Relaxed structures: amorphous Nd0.9Zr0.1O1.13N0.28 on GaN

The learned potential PET-MAD made the insulator by melting and quenching. DFT then relaxed each cell, the stacks only partly.

A cell of the glass alone (N11Nd35O44Zr4), relaxed in r2SCAN:
94
Lattice="12.2453 -0.3422 0.2541 -0.3422 11.5013 0.1442 0.2541 0.1442 11.4983" pbc="T T T"
Zr 6.967 6.119 0.24
Nd 10.362 7.515 0.488
O 0.434 0.259 0.577
O 2.594 7.742 0.563
N 8.906 5.52 0.666
Nd 7.746 11.084 0.696
N 3.337 10.889 0.801
N 11.968 3.629 0.88
Nd 1.28 9.738 1.309
O 5.694 7.22 1.375
O 6.956 1.788 1.614
O 8.752 9.074 1.563
O 6.016 10.107 1.701
Nd 4.918 3.34 1.873
O 2.733 4.745 2.037
Nd 11.56 1.579 2.096
O 9.617 0.395 2.169
Nd 10.562 4.872 2.354
N 11.605 8.156 2.373
Nd 3.682 6.8 2.654
Nd 4.35 11.011 2.936
Nd 6.917 8.458 3.098
Nd 10.195 9.884 3.272
O 10.08 2.999 3.403
N 3.364 1.629 3.604
Nd 8.049 1.723 3.598
O 4.777 5.009 3.591
O 4.706 8.714 3.75
N 2.03 9.952 3.795
O 12.135 0.202 3.948
Zr 1.856 0.32 4.229
Nd 0.295 7.887 4.166
O 6.608 -0.023 4.313
Nd 2.738 4.01 4.333
O 6.418 2.993 4.457
O 10.943 5.833 4.462
O 7.285 6.692 4.506
O 2.286 6.704 4.595
O 8.368 9.44 4.659
O 11.039 8.885 5.43
Nd 5.1 1.49 5.648
Nd 6.12 5.041 5.565
Nd 9.235 7.167 5.552
Nd 3.524 8.706 5.635
O 1.103 4.007 5.901
Nd 10.979 4.029 6.088
O 1.534 0.605 6.188
Zr 7.223 10.552 6.212
O 3.912 3.429 6.347
O 8.665 4.926 6.347
O 4.322 6.739 6.542
Nd 10.973 11.165 6.494
O 3.792 10.814 6.647
O 10.707 1.869 6.925
N 6.868 0.792 7.016
Nd 1.904 5.867 7.334
N 8.862 10.758 7.394
Nd 2.012 2.508 7.542
O 6.334 9.229 7.466
N 11.702 5.52 7.762
O 9.221 7.464 7.821
O 1.69 8.243 7.777
O 6.172 5.065 8.085
O 11.887 10.117 8.242
Nd 1.937 10.66 8.151
Nd 8.833 1.462 8.271
Nd 8.401 5.425 8.494
Nd 5.165 7.258 8.513
Nd 11.528 7.792 8.462
Nd 5.26 11.264 8.782
O 3.946 1.418 8.866
O 1.56 4.165 9.048
Nd 8.295 9.204 9.061
O 1.271 1.046 9.167
O 9.48 3.626 9.42
O 3.902 9.207 9.411
Nd 5.247 3.435 9.515
O 3.262 6.331 9.517
O 6.963 2.051 9.824
Nd 11.645 4.429 9.898
O 7.164 7.162 9.938
Zr 2.07 7.967 10.079
O 10.286 8.969 10.223
O 9.71 0.641 10.347
N 0.256 6.986 10.282
O 1.234 9.84 10.379
O 6.693 10.314 10.361
Nd 11.43 11.037 10.397
Nd 2.767 1.179 10.986
Nd 8.317 3.117 11.388
O 3.751 3.191 11.409
N 6.411 4.468 11.469
Nd 2.13 4.949 11.454
Nd 4.955 9.28 11.579

A cell of the glass alone (N11Nd35O44Zr4), relaxed in r2SCAN:
94
Lattice="11.0287 0.1021 0.2253 0.1021 11.9066 0.5005 0.2253 0.5005 12.4419" pbc="T T T"
Nd 4.065 1.887 0.457
O 9.175 9.062 0.863
O 8.132 1.891 0.95
O 6.211 7.048 1.004
O 0.6 3.902 1.244
O 10.823 11.739 1.288
Nd 10.309 2.064 1.472
N 4.742 11.015 1.671
Nd 2.035 11.1 1.665
Nd 7.036 11.786 1.665
O 2.437 8.632 1.763
O 5.603 1.493 2.195
Nd 10.558 6.072 2.2
Nd 4.812 8.657 2.175
N 2.297 1.222 2.316
Nd 6.656 3.495 2.655
Nd 2.22 3.713 2.899
Nd 9.74 9.742 2.927
N 8.863 4.668 3.175
O 4.465 4.308 3.33
O 1.447 6.029 3.374
O 7.946 10.876 3.554
O 9.893 1.416 3.656
O 0.699 10.434 3.702
O 10.031 7.658 4.019
Nd 1.812 8.426 3.998
O 3.768 9.763 4.115
Nd 4.438 12.071 4.065
O 5.618 7.4 4.226
Nd 0.898 0.595 4.298
N 7.278 2.555 4.637
N 0.653 3.367 4.603
Zr 9.472 3.321 4.659
Nd 7.948 6.486 4.908
Nd 7.88 0.347 5.034
Nd 4.354 5.67 5.153
O 3.14 1.214 5.317
Nd 0.457 5.576 5.385
O 2.916 7.535 5.728
O 5.799 11.274 5.867
Nd 5.075 8.943 6.006
N 9.296 4.948 6.255
O 9.193 2.042 6.393
O 6.213 5.293 6.377
O 2.411 4.988 6.61
O 7.455 8.005 6.614
Nd 1.933 2.725 6.7
Nd 7.267 3.313 6.851
O 0.934 12.042 7.086
Nd 4.487 12.214 7.644
O 3.678 9.983 7.711
O 8.63 11.268 7.656
O 0.432 8.457 7.754
O 6.187 1.561 7.981
Nd 2.412 6.992 7.951
O 4.691 7.319 7.97
Nd 9.01 9.027 7.971
Nd 10.094 0.936 8.079
O 0.313 2.748 8.327
N 3.257 1.96 8.467
Nd 6.846 6.511 8.453
Nd 1.583 10.296 8.533
Nd 10.001 4.735 8.973
O 7.446 4.23 9.184
O 9.064 6.919 9.26
O 7.023 9.202 9.326
O 0.873 5.76 9.364
Nd 4.965 2.946 9.548
Nd 7.236 11.589 9.649
Nd 4.674 8.927 9.716
O 4.948 11.25 9.885
O 8.774 1.15 10.113
Nd 1.697 1.825 10.106
O 0.669 11.758 10.115
N 2.276 8.504 10.185
O 9.555 9.764 10.262
Nd 10.957 7.885 10.437
O 6.027 6.957 10.644
O 3.195 3.451 11.085
O 5.779 1.62 11.232
Nd 7.995 3.069 11.256
O 10.261 3.782 11.251
Nd 1.512 5.048 11.573
O 3.066 0.624 11.676
Nd 7.685 8.77 11.724
Nd 9.977 11.377 11.843
N 7.089 10.948 12.024
Zr 4.98 11.361 11.998
O 4.463 9.363 12.099
N 0.666 7.186 12.323
Zr 2.524 8.095 12.29
Zr 5.46 6.174 12.361
O 6.073 4.256 12.521
N 3.46 6.316 12.468

A cell of the glass alone (N11Nd35O44Zr4), relaxed in r2SCAN:
94
Lattice="11.5578 -0.2853 0.0133 -0.2853 11.8459 0.1164 0.0133 0.1164 12.1524" pbc="T T T"
O 2.807 2.765 0.035
O 4.263 5.654 0.075
O 5.991 0.18 0.315
Nd 8.58 0.715 0.447
N 8.394 10.137 0.754
O 7.445 5.849 0.913
Nd 10.676 10.005 0.885
Nd 1.219 1.302 1.325
O 10.558 0.395 1.73
Zr 0.344 6.743 1.675
Zr 2.817 9.938 1.732
Nd 3.467 4.215 1.765
N 5.264 2.795 2.029
N 2.062 8.1 2.008
Nd 6.664 9.252 1.993
O 10.268 5.153 2.117
Nd 7.278 3.775 2.213
O 10.595 8.097 2.273
O 1.63 5.417 2.48
O 7.969 1.61 2.585
N 1.448 11.103 2.606
Nd 5.892 0.637 2.853
O 4.437 10.327 2.897
O 1.903 2.736 3.044
Nd 9.142 6.804 3.721
O 7.15 10.845 3.732
Nd 0.085 4.074 3.794
O 7.069 7.841 3.803
Nd 9.493 0.304 3.897
O 4.114 5.138 4.049
Nd 0.134 9.482 4.069
O 7.817 4.924 4.18
Nd 2.504 6.82 4.168
O 0.171 6.652 4.257
N 10.255 2.241 4.84
Nd 2.921 11.173 4.781
O 4.869 1.042 4.885
Nd 3.46 2.92 4.878
Nd 6.007 5.998 5.188
O 2.048 8.991 5.225
O 10.96 11.075 5.258
O 9.986 8.284 5.436
O 1.358 3.904 5.745
Nd 6.523 9.749 5.731
O 2.386 0.98 5.988
Nd 8.506 3.546 5.98
O 4.339 10.346 6.447
Nd 0.225 1.661 6.475
Nd -0.131 6.95 6.506
O 2.494 6.482 6.593
O 6.38 7.686 6.694
O 8.064 11.128 6.715
N 6.62 4.63 6.942
N 9.596 5.313 6.891
O 3.721 3.244 7.152
Nd 10.1 9.928 7.197
Nd 4.234 0.737 7.505
Nd 2.847 8.667 7.518
Zr 2.151 4.596 7.611
O 0.48 8.876 7.804
O 9.558 2.075 7.934
Nd 7.827 6.53 8.142
O -0.121 11.793 8.361
Nd 7.774 0.61 8.511
O 0.916 3.085 8.541
O 0.599 5.764 8.52
Nd 5.337 4.008 8.685
Nd 10.374 4.068 8.766
O 9.199 8.367 8.751
O 3.281 10.946 9.027
N 5.686 1.646 9.274
O 3.22 4.882 9.298
O 6.629 10.447 9.36
O 2.154 8.325 9.761
O 6.427 5.815 9.908
Nd 11.254 7.308 9.851
Nd 11.091 1.127 9.959
Nd 1.243 10.548 9.962
O 9.469 5.772 10.073
O 9.067 0.099 10.346
Nd 8.268 9.543 10.624
Nd 4.92 10.704 10.765
Nd 1.557 4.319 10.86
O 10.781 9.252 10.976
N 10.949 3.133 11.178
O 0.755 0.212 11.476
Zr 6.085 6.518 11.739
Nd 2.897 7.639 11.735
Nd 5.406 2.328 11.752
N 5.742 8.535 11.822
N 0.722 6.474 11.861
O 2.856 10.093 11.874
O 7.627 3.068 12.13
Nd 9.489 4.7 12.052

A cell of the glass alone (N11Nd35O44Zr4), relaxed in r2SCAN:
94
Lattice="11.9448 0.1487 0.3071 0.1487 11.6993 -0.1693 0.3071 -0.1693 11.7374" pbc="T T T"
Nd 2.802 3.57 0.152
Nd 9.431 5.507 0.46
Nd 0.653 7.726 0.667
O 8.3 9.994 0.665
O 6.911 1.72 0.758
O 8.103 7.298 0.893
O 5.243 4.437 1.038
O 3.959 11.323 1.068
Nd 6.284 11.255 1.238
Nd 0.378 11.437 1.183
Nd 4.184 6.759 1.266
N 5.565 8.753 1.538
O 2.625 8.422 1.72
Nd 9.048 1.928 1.834
Zr 9.445 8.659 1.853
O 10.69 6.815 2.199
O 11.291 9.527 2.166
Nd 11.814 4.148 2.447
N 8.872 4.228 2.382
N 2.162 3.569 2.502
N 11.279 1.881 2.965
Nd 6.614 4.64 3.059
Nd 3.587 10.222 3.087
O 1.399 10.928 3.293
O 4.93 6.328 3.377
O 6.228 10.806 3.531
N 8.668 8.665 3.605
O 8.109 1.203 3.782
Nd 6.251 8.296 3.803
Nd 1.573 1.667 3.995
Nd 3.351 4.647 4.171
Nd 9.572 6.28 4.197
Nd 0.261 8.972 4.386
O 5.399 3.441 4.506
O 3.557 0.524 4.655
Nd 5.779 1.215 4.731
N 11.058 4.505 4.66
O 7.316 6.149 4.705
Nd 10.101 2.395 4.917
O 2.08 6.533 4.924
Nd 8.487 10.677 4.87
O 4.344 9.246 5.135
O 2.046 3.52 5.616
O 10.977 7.352 5.775
O 10.574 10.078 5.761
Nd 0.34 5.354 5.932
O 12.035 1.575 6.084
O 9.185 0.746 6.39
Nd 3.295 7.687 6.423
O 1.586 9.45 6.358
O 7.753 9.354 6.605
Nd 3.313 11.048 6.564
O 6.246 0.689 6.863
Nd 6.74 5.759 6.862
Nd 11.298 11.668 7.314
Nd 1.407 2.477 7.516
Nd 9.572 8.342 7.497
O 4.604 4.896 7.556
O 3.46 1.408 7.694
N 7.543 3.297 7.679
O 8.826 6.124 7.68
O 5.388 7.503 7.685
Zr 8.023 1.27 7.875
Nd 5.184 2.807 8.017
O 11.72 4.373 8.259
O 2.116 7.045 8.452
Nd 6.286 9.68 8.466
N 1.034 0.258 8.674
Nd 9.358 4.189 8.768
O 10.87 9.822 8.836
N 3.762 10.132 8.836
Nd 1.293 9.395 8.926
O 9.904 1.612 8.95
O 7.753 11.558 9.05
Nd 4.1 6.222 9.352
O 1.93 3.099 9.736
O 8.143 8.663 9.662
Nd 0.848 5.264 9.828
Nd 3.122 0.66 9.922
N 4.972 2.612 10.346
Nd 9.355 10.701 10.355
Nd 11.812 1.834 10.66
O 8.197 4.173 10.785
O 5.449 7.268 10.857
O 6.185 10.052 10.888
O 11.411 6.877 11.111
O 1.562 9.501 11.197
N 2.677 5.73 11.396
Nd 3.99 9.413 11.407
Zr 6.565 3.134 11.466
Zr 7.125 8.268 11.531
O 1.684 1.112 11.708
O 11.535 3.92 11.707
O 10.595 0.369 11.984

A cell of the glass alone (N11Nd35O44Zr4), relaxed in r2SCAN:
94
Lattice="11.782 0.0405 -0.0937 0.0405 11.7644 -0.0256 -0.0937 -0.0256 11.9069" pbc="T T T"
Zr 3.367 9.397 0.006
N 2.079 10.956 0.232
O 10.446 2.653 0.605
O 7.494 3.628 0.559
O 9.59 5.676 0.591
Nd 3.047 6.038 0.633
O 2.957 3.829 0.769
N 8.124 11.522 0.854
O 5.185 1.498 1.246
Nd 10.265 0.362 1.516
Nd 0.69 3.5 1.465
O 5.125 5.832 1.648
O 0.869 6.226 1.625
Nd 8.904 7.678 1.581
Nd 6.194 10.548 1.639
N 3.579 8.613 1.871
Nd 5.161 3.505 2.342
Nd 8.974 3.757 2.363
N 11.721 10.343 2.532
Nd 1.995 11.266 2.548
O 6.987 8.428 2.554
O 1.43 1.728 2.718
Nd 1.416 8.173 2.963
O 11.123 4.067 3.3
O 9.627 1.622 3.365
Nd 4.961 7.346 3.392
O 5.798 11.418 3.629
N 8.928 6.421 3.826
N 7.086 3.239 3.985
N 3.674 3.499 4.234
O 8.979 10.421 4.437
Nd 7.696 0.74 4.457
Nd 11.048 5.963 4.54
O 2.809 7.05 4.523
Zr 2.09 2.312 4.575
O 2.293 10.019 4.566
Nd 11.209 10.618 4.737
Nd 8.023 8.468 4.79
O 11.726 8.296 4.878
O 5.772 8.747 5.117
Nd 10.694 2.533 5.218
O 5.638 6.094 5.401
Nd 4.611 10.826 5.436
O 0.475 0.846 5.499
Nd 7.653 4.866 5.505
O 3.197 1.032 5.695
O 1.127 3.665 5.729
Nd 5.068 2.491 6.002
Nd 3.091 5.161 5.978
O 10.063 4.725 6.208
O 9.147 1.279 6.272
Nd 1.875 8.507 6.305
N 6.129 0.497 6.5
Zr 5.558 7.622 6.833
O 1.404 6.332 7.131
O 7.542 7.715 7.196
O 6.781 3.488 7.29
O 4.27 9.168 7.283
Nd 1.689 1.104 7.696
O 3.597 3.456 7.703
O 4.39 6.265 7.757
Nd 7.723 1.409 7.951
Nd 11.653 4.967 7.964
O 1.506 9.091 8.442
O 0.619 2.937 8.657
O 0.001 0.151 8.819
Nd 5.482 4.382 9.003
Nd 2.797 7.27 9.244
Nd 4.948 10.619 9.238
O 3.144 0.304 9.328
Nd 8.628 7.302 9.325
O 7.094 11.622 9.633
O 10.098 5.504 9.715
O 8.612 2.632 9.986
Nd 2.534 3.631 10.042
O 1.199 5.512 10.098
N 7.23 5.606 10.082
Nd 10.986 1.813 10.202
Nd 0.5 10.17 10.221
O 4.918 2.567 10.344
O 10.511 8.557 10.261
N 4.489 8.486 10.367
O 3.978 5.525 10.515
Nd 8.618 10.376 10.832
Zr 8.601 4.444 10.973
O 10.569 11.542 11.16
O 1.174 2.264 11.326
Nd 11.5 6.722 11.272
O 1.734 8.032 11.311
N 7.825 8.244 11.426
Nd 6.72 1.576 11.512
Nd 5.88 6.988 11.499
O 4.81 10.946 11.604
Nd 3.293 1.046 11.655

A periodic stack with two interfaces, and hydrogen caps where the channel is cut (Ga120H18N133Nd37O53Zr4), relaxed in r2SCAN:
365
Lattice="9.5674 5.5237 0 -9.5674 5.5237 0 0 0 49.3715" pbc="T T T"
Ga -3.321 5.643 0.052
Ga 3.167 5.469 0.322
N -0.056 1.88 0.503
N 4.784 4.495 0.503
N 6.278 7.35 0.485
N -1.552 10.082 0.458
N -1.67 4.648 0.56
N -7.9 4.712 0.603
N 1.475 4.669 0.572
N 3.127 1.88 0.686
N -4.768 4.574 0.721
N -3.088 7.421 0.735
N 0.192 7.486 0.723
N 3.216 7.267 0.788
Ga -0.014 1.837 2.509
Ga -7.967 4.628 2.546
Ga -1.61 4.602 2.549
Ga 6.357 7.367 2.507
Ga -1.576 10.111 2.491
Ga 3.175 1.837 2.599
Ga -4.787 4.6 2.627
Ga 1.555 4.604 2.594
Ga 4.808 4.577 2.577
Ga -3.17 7.375 2.637
Ga 0.027 7.386 2.615
Ga 3.187 7.373 2.681
N 0 0 3.237
N -4.784 2.762 3.237
N -1.595 2.762 3.237
N 1.595 2.762 3.237
N 4.784 2.762 3.237
N -6.378 5.524 3.237
N -3.189 5.524 3.237
N 0 5.524 3.237
N 3.189 5.524 3.237
N 6.378 5.524 3.237
N -1.595 8.286 3.237
N 1.595 8.286 3.237
Ga 0 0 5.194
Ga -4.784 2.762 5.194
Ga -1.595 2.762 5.194
Ga 1.595 2.762 5.194
Ga 4.784 2.762 5.194
Ga -6.378 5.524 5.194
Ga -3.189 5.524 5.194
Ga 0 5.524 5.194
Ga 3.189 5.524 5.194
Ga 6.378 5.524 5.194
Ga -1.595 8.286 5.194
Ga 1.595 8.286 5.194
N -3.189 1.841 5.835
N 0 1.841 5.835
N 3.189 1.841 5.835
N -7.973 4.603 5.835
N -4.784 4.603 5.835
N -1.595 4.603 5.835
N 1.595 4.603 5.835
N 4.784 4.603 5.835
N 7.973 4.603 5.835
N -3.189 7.365 5.835
N 0 7.365 5.835
N 3.189 7.365 5.835
Ga -3.189 1.841 7.792
Ga 0 1.841 7.792
Ga 3.189 1.841 7.792
Ga -7.973 4.603 7.792
Ga -4.784 4.603 7.792
Ga -1.595 4.603 7.792
Ga 1.595 4.603 7.792
Ga 4.784 4.603 7.792
Ga 7.973 4.603 7.792
Ga -3.189 7.365 7.792
Ga 0 7.365 7.792
Ga 3.189 7.365 7.792
N 0 0 8.432
N -4.784 2.762 8.432
N -1.595 2.762 8.432
N 1.595 2.762 8.432
N 4.784 2.762 8.432
N -6.378 5.524 8.432
N -3.189 5.524 8.432
N 0 5.524 8.432
N 3.189 5.524 8.432
N 6.378 5.524 8.432
N -1.595 8.286 8.432
N 1.595 8.286 8.432
Ga 0 0 10.389
Ga -4.784 2.762 10.389
Ga -1.595 2.762 10.389
Ga 1.595 2.762 10.389
Ga 4.784 2.762 10.389
Ga -6.378 5.524 10.389
Ga -3.189 5.524 10.389
Ga 0 5.524 10.389
Ga 3.189 5.524 10.389
Ga 6.378 5.524 10.389
Ga -1.595 8.286 10.389
Ga 1.595 8.286 10.389
N -3.189 1.841 11.029
N 0 1.841 11.029
N 3.189 1.841 11.029
N -7.973 4.603 11.029
N -4.784 4.603 11.029
N -1.595 4.603 11.029
N 1.595 4.603 11.029
N 4.784 4.603 11.029
N 7.973 4.603 11.029
N -3.189 7.365 11.029
N 0 7.365 11.029
N 3.189 7.365 11.029
H -3.189 1.841 12.049
H 0 1.841 12.049
H 3.189 1.841 12.049
H -7.973 4.603 12.049
H -1.595 4.603 12.049
H 4.784 4.603 12.049
H -3.189 7.365 12.049
H 0 7.365 12.049
H 3.189 7.365 12.049
H -3.189 1.841 16.009
H 0 1.841 16.009
H 3.189 1.841 16.009
H -7.973 4.603 16.009
H -1.595 4.603 16.009
H 4.784 4.603 16.009
H -3.189 7.365 16.009
H 0 7.365 16.009
H 3.189 7.365 16.009
N -3.189 1.841 17.029
N 0 1.841 17.029
N 3.189 1.841 17.029
N -7.973 4.603 17.029
N -4.784 4.603 17.029
N -1.595 4.603 17.029
N 1.595 4.603 17.029
N 4.784 4.603 17.029
N 7.973 4.603 17.029
N -3.189 7.365 17.029
N 0 7.365 17.029
N 3.189 7.365 17.029
Ga 0 0 17.669
Ga -4.784 2.762 17.669
Ga -1.595 2.762 17.669
Ga 1.595 2.762 17.669
Ga 4.784 2.762 17.669
Ga -6.378 5.524 17.669
Ga -3.189 5.524 17.669
Ga 0 5.524 17.669
Ga 3.189 5.524 17.669
Ga 6.378 5.524 17.669
Ga -1.595 8.286 17.669
Ga 1.595 8.286 17.669
N 0 0 19.626
N -4.784 2.762 19.626
N -1.595 2.762 19.626
N 1.595 2.762 19.626
N 4.784 2.762 19.626
N -6.378 5.524 19.626
N -3.189 5.524 19.626
N 0 5.524 19.626
N 3.189 5.524 19.626
N 6.378 5.524 19.626
N -1.595 8.286 19.626
N 1.595 8.286 19.626
Ga -3.189 1.841 20.266
Ga 0 1.841 20.266
Ga 3.189 1.841 20.266
Ga -7.973 4.603 20.266
Ga -4.784 4.603 20.266
Ga -1.595 4.603 20.266
Ga 1.595 4.603 20.266
Ga 4.784 4.603 20.266
Ga 7.973 4.603 20.266
Ga -3.189 7.365 20.266
Ga 0 7.365 20.266
Ga 3.189 7.365 20.266
N -3.189 1.841 22.223
N 0 1.841 22.223
N 3.189 1.841 22.223
N -7.973 4.603 22.223
N -4.784 4.603 22.223
N -1.595 4.603 22.223
N 1.595 4.603 22.223
N 4.784 4.603 22.223
N 7.973 4.603 22.223
N -3.189 7.365 22.223
N 0 7.365 22.223
N 3.189 7.365 22.223
Ga 0 0 22.863
Ga -4.784 2.762 22.863
Ga -1.595 2.762 22.863
Ga 1.595 2.762 22.863
Ga 4.784 2.762 22.863
Ga -6.378 5.524 22.863
Ga -3.189 5.524 22.863
Ga 0 5.524 22.863
Ga 3.189 5.524 22.863
Ga 6.378 5.524 22.863
Ga -1.595 8.286 22.863
Ga 1.595 8.286 22.863
N 0 0 24.82
N -4.784 2.762 24.82
N -1.595 2.762 24.82
N 1.595 2.762 24.82
N 4.784 2.762 24.82
N -6.378 5.524 24.82
N -3.189 5.524 24.82
N 0 5.524 24.82
N 3.189 5.524 24.82
N 6.378 5.524 24.82
N -1.595 8.286 24.82
N 1.595 8.286 24.82
Ga -0.003 1.861 25.374
Ga -4.782 4.584 25.44
Ga 1.611 4.581 25.447
Ga -7.921 4.601 25.48
Ga -1.626 4.625 25.464
Ga 4.768 4.605 25.548
Ga -6.359 7.361 25.48
Ga -3.206 7.374 25.524
Ga 0.007 7.38 25.48
Ga 3.198 7.362 25.534
Ga 6.371 7.36 25.5
Ga -1.626 10.105 25.46
N -0.055 1.822 27.293
N -4.767 4.485 27.313
N 1.561 4.448 27.398
N -1.671 4.711 27.448
N -6.349 7.354 27.404
N -7.878 4.672 27.509
N 4.726 4.653 27.525
N 6.417 7.338 27.459
N -3.229 7.429 27.476
N 0.057 7.358 27.482
N 3.183 7.352 27.509
N -1.593 10.056 27.479
Ga 0.005 11.035 27.655
Ga 0.032 5.472 27.836
Ga 1.557 2.555 28.023
Ga -1.577 2.834 27.982
Ga -4.746 2.741 28.146
Ga 4.696 2.785 28.242
Ga 3.03 5.499 28.233
Ga 6.371 5.507 28.17
Ga -6.08 5.595 28.221
Ga -3.388 5.584 28.182
Ga -1.587 8.186 28.187
Ga 1.65 8.343 28.186
N -4.675 5.899 29.62
O -1.147 3.105 29.721
O 1.471 1.799 29.751
O -4.513 2.683 30.002
O 4.304 3.31 30.034
O 6.58 5.49 30.03
N 2.159 5.601 29.967
O -1.566 7.895 30.019
O 1.482 8.702 29.994
Nd -2.415 2.042 31.029
Nd -8.583 5.261 31.018
Nd 2.058 3.493 31.102
Nd 0.472 6.881 31.138
Nd -3.368 8.859 31.205
Nd 3.989 6.596 31.36
Nd -4.531 5.047 31.785
O -6.785 5.268 32.255
O -0.615 1.468 32.54
N 0.474 4.589 32.496
O -2.484 3.858 32.649
O 0.003 9.401 32.551
O 5.106 4.986 32.724
O 2.161 6.92 32.719
O -3.658 7.181 32.92
O 4.466 8.343 32.875
Zr -0.795 3.373 33.501
Nd 2.252 9.033 33.717
Nd 8.541 5.192 34.267
Nd 4.704 3.389 34.543
Nd 1.633 5.42 34.503
Nd -1.703 6.906 34.474
O 2.357 3.015 34.595
Nd 5.183 7.28 34.866
O 0.536 7.525 34.894
O -0.542 4.622 35.134
O -2.028 1.616 35.218
N -2.461 9.007 35.205
O -8.631 5.112 35.392
O 3.909 5.44 35.518
O 3.496 8.793 35.696
Nd 1.77 1.536 36.306
O -2.266 6.526 36.646
Nd 1.177 8.563 36.877
N 4.688 3.056 37.035
Zr -2.684 8.488 37.179
O 5.238 7.106 37.285
Nd -0.784 4.823 37.437
Zr 4.481 5.105 37.591
O 1.006 6.309 37.554
O 0.178 2.528 37.688
Nd -4.961 3.83 37.801
Nd -2.071 1.462 37.873
O -6.62 5.835 37.851
O -0.795 9.091 37.911
O 6.411 4.85 38.257
O -2.622 3.714 38.367
O 2.748 8.412 38.778
Nd -5.356 7.395 39.113
O 3.32 4.912 39.174
O -3.074 7.66 39.532
Nd 1.626 6.452 39.665
O -4.878 5.082 39.857
O -0.244 4.935 39.97
Nd 0.333 2.593 40.146
Nd -1.519 9.561 40.077
N -1.23 0.898 40.204
Nd -7.224 4.72 40.215
O 2.361 1.589 40.552
Nd -2.624 5.498 40.559
O 0.64 8.643 40.616
O -2.48 3.704 42.252
N -1.446 6.775 42.426
O -4.617 6.349 42.52
Nd -1.839 1.285 42.581
O 0.267 2.437 42.604
O -7.033 4.605 42.596
O -1.644 9.834 42.613
Nd -6.887 7.017 42.914
Nd 0.33 8.346 42.867
Nd -4.688 4.017 43.108
Nd -0.434 4.782 43.083
Nd -3.27 8.085 43.134
O 1.649 6.195 43.15
O 3.916 3.577 43.623
O 5.114 6.923 43.624
Zr 3.518 5.598 43.824
O 7.882 6.494 45.006
O 2.366 1.402 45.223
N -4.459 4.144 45.345
O -0.598 5.032 45.304
O 0.724 8.615 45.252
O -3.273 7.966 45.402
N 3.231 5.51 45.732
Nd 5.825 7.406 46.003
Nd 3.79 3.039 46.116
Nd -7.071 4.565 46.112
Nd 0.921 6.484 46.142
Nd -1.464 9.97 46.092
Nd 0.113 2.106 46.247
Nd -2.865 5.824 46.233
N -9.279 5.499 47.229
O 6.361 5.354 47.337
O -1.896 2.855 47.355
O 1.847 3.08 47.504
N -0.995 6.796 47.766
N 3.176 8.774 47.913
N -4.731 6.539 47.964
Ga -9.487 5.529 49.14
Ga -1.701 2.802 49.217
Ga 6.384 5.471 49.196
Ga 1.587 2.813 49.324
Ga -6.209 5.583 49.273
Ga -0.164 5.74 49.305
Ga -1.443 8.126 49.285
Ga 4.578 8.335 49.309
Ga -4.756 8.052 49.362
Ga 1.823 8.396 49.36
